Relaxed structures from a DFT study of Cd on Al's site in InAl7N8 (Cm)

They can include metastable forms and reference structures, such as a clean host or a free molecule. Learned potentials proposed many of the starting structures, and made any amorphous part.

A periodic cell (Al27CdIn4N32, charge +3, net moment 2 μB), relaxed in DD-RSH-CAM:
64
Lattice="-5.0701 6.3149 5.4776 5.0701 6.3149 -5.4776 -5.1002 6.3149 -5.4806" pbc="T T T"
Al 0.016 10.831 -8.375
N -0.403 12.629 -7.763
N -0.761 9.47 -7.432
Cd -2.909 12.63 -7.353
Al -2.646 9.438 -7.314
Al -2.646 15.821 -7.314
N -0.836 12.632 -6.611
N -3.052 6.315 -5.47
In -0.029 9.497 -5.489
N 2.053 9.524 -5.454
Al -0.057 6.315 -5.429
N 1.891 6.315 -5.423
In 5.018 6.315 -5.444
N -3.2 9.475 -5.446
N -3.2 15.784 -5.446
Al -2.567 7.844 -4.557
N -0.723 7.803 -4.513
Al 2.487 7.936 -4.548
N -5.803 8.053 -4.542
N -5.803 17.206 -4.542
N -5.749 10.939 -4.429
N -5.749 14.32 -4.429
Al -2.497 10.7 -4.271
N -0.732 11.109 -4.327
Al -2.497 14.559 -4.271
Al -5.054 8.113 -2.898
N 1.748 4.502 -2.837
Al -0.106 4.686 -2.78
Al -0.106 7.944 -2.78
N 1.748 8.127 -2.837
N -3.189 4.694 -2.739
N -3.189 7.935 -2.738
Al -5.144 11.064 -2.673
Al -5.144 14.195 -2.672
N -3.236 11.018 -2.638
Al -0.04 11.043 -2.591
N -3.237 14.241 -2.638
N -0.737 6.315 -2.017
N -5.831 9.474 -1.954
Al -2.681 6.315 -1.852
N -0.749 12.63 -1.92
N -0.651 3.176 -1.778
N -0.651 9.454 -1.779
Al -7.623 12.629 -1.797
N -5.704 12.629 -1.792
Al -2.623 12.63 -1.777
Al -2.534 3.194 -1.747
Al -2.534 9.436 -1.747
Al -0.055 3.191 0.012
In -0.324 6.315 -0.018
In -5.1 9.447 -0.012
N -3.017 9.42 0.024
Al -0.055 9.438 0.011
N -3.143 6.315 0.085
Al -5.028 6.315 0.491
Al -2.583 11.008 0.929
Al -7.637 11.1 0.921
Al -2.562 4.701 1.029
Al -2.562 7.929 1.029
N -5.793 11.142 0.965
N -5.802 7.836 1.152
N -3.207 4.784 2.806
N -3.207 7.845 2.806
Al -5.11 7.902 2.887

A periodic cell (Al27CdIn4N32, charge +2, net moment 1 μB), relaxed in DD-RSH-CAM:
64
Lattice="-5.0701 6.3149 5.4776 5.0701 6.3149 -5.4776 -5.1002 6.3149 -5.4806" pbc="T T T"
Al 0.026 11.02 -8.197
Cd -2.277 12.951 -7.487
N -0.753 9.495 -7.43
N -0.214 12.642 -7.271
Al -2.603 9.347 -7.132
N -3.346 11.715 -6.053
N 1.93 6.346 -5.497
In -5.042 6.364 -5.49
In 0.001 9.479 -5.472
N 2.09 9.537 -5.494
Al -5.102 15.804 -5.461
N -3.153 15.819 -5.475
Al -0.026 6.318 -5.443
N -3.184 9.234 -5.351
Al -5.124 9.44 -5.415
Al 2.524 7.979 -4.572
Al -2.502 7.78 -4.481
N -0.654 7.775 -4.496
Al -2.557 10.811 -4.549
N -5.753 10.934 -4.467
N -0.719 11.175 -4.48
N -5.705 14.348 -4.467
N -5.745 17.288 -4.464
N -5.778 7.988 -4.44
Al -2.469 14.552 -4.344
N 1.754 8.177 -2.884
N -3.187 11.049 -2.761
N -3.135 4.69 -2.743
N -3.138 7.939 -2.714
Al -0.081 7.932 -2.743
Al -5.005 7.963 -2.743
Al -5.105 11.051 -2.739
Al -0.03 11.1 -2.73
Al -5.122 14.242 -2.71
N -3.206 14.256 -2.708
Al -0.181 4.791 -2.609
N -0.815 6.388 -1.964
N -5.796 9.486 -1.964
N -0.716 12.65 -1.951
Al -2.49 9.473 -1.868
Al -7.696 9.572 -1.885
Al -2.592 12.652 -1.903
N -0.621 3.128 -1.797
Al -2.507 3.188 -1.784
N 1.604 4.726 -1.79
Al -2.703 6.34 -1.8
N -0.604 9.532 -1.799
Al -7.577 12.643 -1.83
N -5.657 12.641 -1.821
In -0.108 6.331 -0.028
In -5.065 9.477 -0.026
N -2.963 9.473 -0.018
N -8.023 12.581 -0.002
Al -5.034 6.306 0.07
N -3.109 6.35 0.092
Al -2.387 11.088 0.551
Al -2.523 4.757 0.973
N -5.785 7.78 0.998
Al -2.5 7.925 0.979
Al -7.56 11.087 0.959
N -5.659 11.151 1.054
N -3.185 4.831 2.756
Al -5.085 7.884 2.771
N -3.173 7.912 2.766
